Relaxed structures: F-43m BeS(110) on P3221 SiO2(10-10)

3 cells of BeS(110) on 2 of SiO2(10-10), with [001] along [1-210]; the film is strained by +4.3% and +0.2% in the plane and −0.4% along its normal. The learned potential PET-MAD placed the film on the substrate, for up to three pairs of terminations. DFT then relaxed up to 6 Å on each side of the interface, with the rest of the substrate held and the rest of the film rigid, and the same atoms of each slab alone.

The interface (33 Be, 60 O, 33 S and 30 Si atoms), relaxed in r2SCAN+rVV10:
156
Lattice="4.874 0 0 0 10.7655 0 0 0 51.84" pbc="T T F"
O 0.984 3.945 6.594
O 0.984 9.328 6.594
O 2.753 0.761 6.832
O 2.753 6.143 6.832
Si 1.468 5.165 7.383
Si 1.468 10.547 7.383
Si 3.839 1.584 7.601
Si 3.839 6.967 7.601
O 0.406 1.032 7.689
O 0.406 6.415 7.689
O 3.558 2.802 8.545
O 3.558 8.185 8.545
O 1.97 4.863 8.947
O 1.97 10.246 8.947
Si 2.636 3.586 9.643
Si 2.636 8.969 9.643
O 1.626 2.47 10.217
O 1.626 7.852 10.217
O 3.572 4.16 10.829
O 3.572 9.543 10.829
O 4.532 1.18 11.352
O 4.532 6.563 11.352
Si 1.129 1.802 11.597
Si 1.129 7.185 11.597
Si 3.569 0 11.898
Si 3.569 5.383 11.898
O 2.092 0.604 12.124
O 2.092 5.987 12.124
O 1.107 2.984 12.692
O 1.107 8.367 12.692
O 4.112 4.779 13.29
O 4.112 10.161 13.29
Si 0.173 3.588 13.858
Si 0.173 8.971 13.858
O 4.112 2.398 14.427
O 4.112 7.781 14.427
O 1.107 4.193 15.025
O 1.107 9.575 15.025
O 2.092 1.19 15.593
O 2.092 6.573 15.593
Si 3.569 1.794 15.819
Si 3.569 7.177 15.819
Si 1.132 0 16.119
Si 1.132 5.383 16.119
O 4.529 0.604 16.345
O 4.529 5.987 16.345
O 3.544 2.984 16.913
O 3.544 8.367 16.913
O 1.675 4.779 17.511
O 1.675 10.161 17.511
Si 2.61 3.588 18.079
Si 2.61 8.971 18.079
O 1.675 2.398 18.648
O 1.675 7.781 18.648
O 3.544 4.193 19.245
O 3.544 9.575 19.245
O 4.529 1.19 19.814
O 4.529 6.573 19.814
Si 1.132 1.794 20.04
Si 1.132 7.177 20.04
Si 3.569 0 20.34
Si 3.569 5.383 20.34
O 2.092 0.604 20.566
O 2.092 5.987 20.566
O 1.107 2.984 21.134
O 1.107 8.367 21.134
O 4.15 4.825 21.733
O 4.094 10.129 21.73
Si 0.178 3.611 22.295
Si 0.128 8.91 22.296
O 4.051 2.435 22.75
O 4.077 7.73 22.907
O 1.075 9.468 23.471
O 1.977 1.173 23.63
O 1.032 4.16 23.556
Si 3.435 1.724 24.042
O 2.171 6.443 24.164
Si 1.076 0.043 24.361
Si 3.587 7.185 24.357
O 4.439 0.57 24.562
Si 1.138 5.331 24.681
O 4.599 6.054 24.921
O 3.266 2.805 25.237
O 3.46 8.439 25.371
O 1.804 10.481 25.748
O 1.592 4.622 26.096
Si 2.263 3.176 26.436
Si 2.481 9.183 26.436
O 1.172 2.104 26.825
O 1.328 8.249 26.973
Be 0.295 1.579 27.913
S 3.785 10.085 27.971
S 3.765 6.637 28.087
Be 0.287 8.239 28.065
S 3.653 3.181 28.151
Be 4.712 4.975 28.447
Be 2.555 10.157 29.731
S 1.296 1.232 29.753
S 1.321 4.842 29.833
Be 2.589 6.685 29.787
Be 2.437 3.027 29.884
S 1.357 8.418 29.884
Be 0.079 1.225 31.5
S 3.753 3.035 31.519
Be 0.068 4.854 31.548
S 3.765 6.628 31.544
Be 0.094 8.427 31.529
S 3.756 10.224 31.49
S 1.321 1.246 33.228
Be 2.52 3.04 33.228
S 1.321 4.835 33.228
Be 2.52 6.629 33.228
S 1.321 8.423 33.228
Be 2.52 10.217 33.228
Be 0.083 1.246 34.94
S 3.758 3.041 34.94
Be 0.083 4.834 34.94
S 3.758 6.629 34.94
Be 0.083 8.423 34.94
S 3.758 10.217 34.94
S 1.321 1.246 36.652
Be 2.52 3.04 36.652
S 1.321 4.835 36.652
Be 2.52 6.629 36.652
S 1.321 8.423 36.652
Be 2.52 10.217 36.652
Be 0.083 1.246 38.365
S 3.758 3.041 38.365
Be 0.083 4.834 38.365
S 3.758 6.629 38.365
Be 0.083 8.423 38.365
S 3.758 10.217 38.365
S 1.321 1.246 40.077
Be 2.52 3.04 40.077
S 1.321 4.835 40.077
Be 2.52 6.629 40.077
S 1.321 8.423 40.077
Be 2.52 10.217 40.077
Be 0.078 1.246 41.764
S 3.75 3.039 41.791
Be 0.078 4.834 41.764
S 3.75 6.628 41.791
Be 0.078 8.422 41.764
S 3.75 10.216 41.791
S 1.322 1.245 43.491
Be 2.516 3.04 43.535
S 1.322 4.834 43.491
Be 2.516 6.628 43.535
S 1.322 8.422 43.491
Be 2.516 10.217 43.535
Be 4.611 1.245 44.795
Be 4.611 4.833 44.795
Be 4.611 8.422 44.795
S 3.71 3.038 45.257
S 3.71 6.627 45.257
S 3.71 10.215 45.257

The strained slab of F-43m BeS(110) alone (33 Be and 33 S atoms), relaxed in r2SCAN+rVV10:
66
Lattice="4.874 0 0 0 10.7655 0 0 0 30.24" pbc="T T F"
S 3.728 3.044 6.51
S 3.728 6.632 6.511
S 3.728 10.221 6.511
Be 4.635 1.25 6.955
Be 4.635 4.838 6.955
Be 4.635 8.427 6.956
Be 2.525 3.044 8.223
Be 2.525 6.633 8.224
Be 2.525 10.221 8.224
S 1.328 1.25 8.274
S 1.329 4.839 8.274
S 1.328 8.427 8.275
Be 0.085 1.251 10.003
S 3.752 3.045 9.983
Be 0.085 4.839 10.003
S 3.753 6.633 9.983
Be 0.084 8.427 10.004
S 3.753 10.222 9.983
S 1.327 1.251 11.694
Be 2.525 3.045 11.694
S 1.327 4.84 11.694
Be 2.525 6.634 11.694
S 1.327 8.428 11.694
Be 2.525 10.222 11.694
Be 0.088 1.251 13.407
S 3.764 3.046 13.407
Be 0.088 4.839 13.407
S 3.764 6.634 13.407
Be 0.088 8.428 13.407
S 3.764 10.223 13.407
S 1.327 1.251 15.119
Be 2.525 3.045 15.119
S 1.327 4.84 15.119
Be 2.525 6.634 15.119
S 1.327 8.428 15.119
Be 2.525 10.222 15.119
Be 0.088 1.251 16.831
S 3.764 3.046 16.831
Be 0.088 4.839 16.831
S 3.764 6.634 16.831
Be 0.088 8.428 16.831
S 3.764 10.223 16.831
S 1.327 1.251 18.543
Be 2.525 3.045 18.543
S 1.327 4.84 18.543
Be 2.525 6.634 18.543
S 1.327 8.428 18.543
Be 2.525 10.222 18.543
Be 0.084 1.25 20.23
Be 0.084 4.839 20.23
Be 0.084 8.428 20.23
S 3.756 3.045 20.257
S 3.756 6.633 20.257
S 3.756 10.222 20.257
S 1.327 1.25 21.958
Be 2.522 3.045 22.002
S 1.327 4.839 21.958
Be 2.522 6.633 22.002
S 1.327 8.427 21.958
Be 2.522 10.222 22.002
Be 4.616 1.25 23.261
Be 4.616 4.838 23.261
Be 4.616 8.427 23.261
S 3.716 3.043 23.723
S 3.716 6.632 23.723
S 3.716 10.22 23.723

The interface (33 Be, 60 O, 33 S and 30 Si atoms), relaxed in r2SCAN+rVV10:
156
Lattice="4.874 0 0 0 10.7655 0 0 0 53.76" pbc="T T F"
O 4.473 4.505 7.11
O 4.473 9.888 7.11
Si 4.843 3.753 8.361
Si 4.843 9.136 8.361
O 4.135 2.419 8.903
O 4.135 7.802 8.903
O 1.075 4.196 9.457
O 1.075 9.578 9.457
O 2.128 1.178 10.047
O 2.128 6.56 10.047
Si 3.595 1.794 10.293
Si 3.595 7.177 10.293
Si 1.16 5.38 10.569
Si 1.16 10.763 10.569
O 4.555 0.599 10.8
O 4.555 5.982 10.8
O 3.562 2.972 11.395
O 3.562 8.355 11.395
O 1.696 4.76 11.952
O 1.696 10.143 11.952
Si 2.619 3.579 12.556
Si 2.619 8.961 12.556
O 1.676 2.396 13.12
O 1.676 7.778 13.12
O 3.544 4.193 13.72
O 3.544 9.575 13.72
O 4.529 1.19 14.289
O 4.529 6.573 14.289
Si 1.132 1.794 14.515
Si 1.132 7.177 14.515
Si 3.569 0 14.815
Si 3.569 5.383 14.815
O 2.092 0.604 15.041
O 2.092 5.987 15.041
O 1.107 2.984 15.609
O 1.107 8.367 15.609
O 4.112 4.779 16.207
O 4.112 10.161 16.207
Si 0.173 3.588 16.775
Si 0.173 8.971 16.775
O 4.112 2.398 17.343
O 4.112 7.781 17.343
O 1.107 4.193 17.942
O 1.107 9.575 17.942
O 2.092 1.19 18.51
O 2.092 6.573 18.51
Si 3.569 1.794 18.736
Si 3.569 7.177 18.736
Si 1.132 0 19.036
Si 1.132 5.383 19.036
O 4.529 0.604 19.262
O 4.529 5.987 19.262
O 3.544 2.984 19.83
O 3.544 8.367 19.83
O 1.675 4.779 20.428
O 1.675 10.161 20.428
Si 2.61 3.588 20.996
Si 2.61 8.971 20.996
O 1.675 2.398 21.564
O 1.675 7.781 21.564
O 3.544 4.193 22.163
O 3.544 9.575 22.163
O 4.529 1.19 22.731
O 4.529 6.573 22.731
Si 1.132 1.794 22.957
Si 1.132 7.177 22.957
Si 3.564 5.393 23.244
Si 3.576 10.76 23.262
O 2.097 0.603 23.477
O 2.083 5.976 23.464
O 1.094 2.995 24.044
O 1.088 8.316 24.109
O 4.126 4.832 24.642
O 4.125 10.122 24.639
Si 0.078 3.552 25.163
Si 0.098 8.884 25.257
O 3.889 2.388 25.508
O 3.978 7.695 25.741
O 1.773 1.173 26.523
O 0.92 4.042 26.461
O 0.995 9.426 26.515
Si 3.274 1.726 26.841
O 2.014 6.373 27.026
Si 3.433 7.192 27.19
Si 0.848 0.082 27.289
O 4.163 0.434 27.251
Si 0.931 5.276 27.494
O 4.371 5.947 27.71
O 3.326 2.734 28.066
O 3.429 8.433 28.181
S 1.531 0.29 29.351
Be 2.664 2.479 29.363
Be 2.726 8.957 29.404
S 1.355 4.272 29.466
S 1.225 7.6 29.707
Be 2.263 5.991 30.105
Be 0.146 0.397 31.068
S 3.817 2.271 31.129
Be 0.043 4.091 31.215
S 3.809 9.433 31.212
S 3.81 5.877 31.347
Be 0.118 7.705 31.358
S 1.354 0.485 32.857
Be 2.581 2.251 32.883
S 1.354 4.05 32.895
Be 2.573 9.473 32.911
Be 2.528 5.857 33.002
S 1.383 7.666 33.011
Be 0.124 0.478 34.637
S 3.8 2.273 34.637
Be 0.124 4.067 34.637
S 3.8 5.862 34.637
Be 0.124 7.655 34.637
S 3.8 9.45 34.637
S 1.363 0.479 36.349
Be 2.561 2.273 36.349
S 1.363 4.067 36.349
Be 2.561 5.861 36.349
S 1.363 7.656 36.349
Be 2.561 9.45 36.349
Be 0.124 0.478 38.062
S 3.8 2.273 38.062
Be 0.124 4.067 38.062
S 3.8 5.862 38.062
Be 0.124 7.655 38.062
S 3.8 9.45 38.062
S 1.363 0.479 39.774
Be 2.561 2.273 39.774
S 1.363 4.067 39.774
Be 2.561 5.861 39.774
S 1.363 7.656 39.774
Be 2.561 9.45 39.774
Be 0.124 0.478 41.486
S 3.8 2.273 41.486
Be 0.124 4.067 41.486
S 3.8 5.862 41.486
Be 0.124 7.655 41.486
S 3.8 9.45 41.486
S 1.355 0.478 43.2
Be 2.557 2.272 43.173
S 1.355 4.066 43.2
Be 2.557 5.861 43.173
S 1.355 7.655 43.2
Be 2.557 9.449 43.173
Be 0.121 0.478 44.944
S 3.8 2.272 44.901
Be 0.121 4.067 44.944
S 3.8 5.861 44.901
Be 0.121 7.655 44.944
S 3.8 9.449 44.901
Be 2.215 2.272 46.204
Be 2.215 5.86 46.204
Be 2.215 9.449 46.204
S 1.315 0.477 46.666
S 1.315 4.065 46.666
S 1.315 7.654 46.666
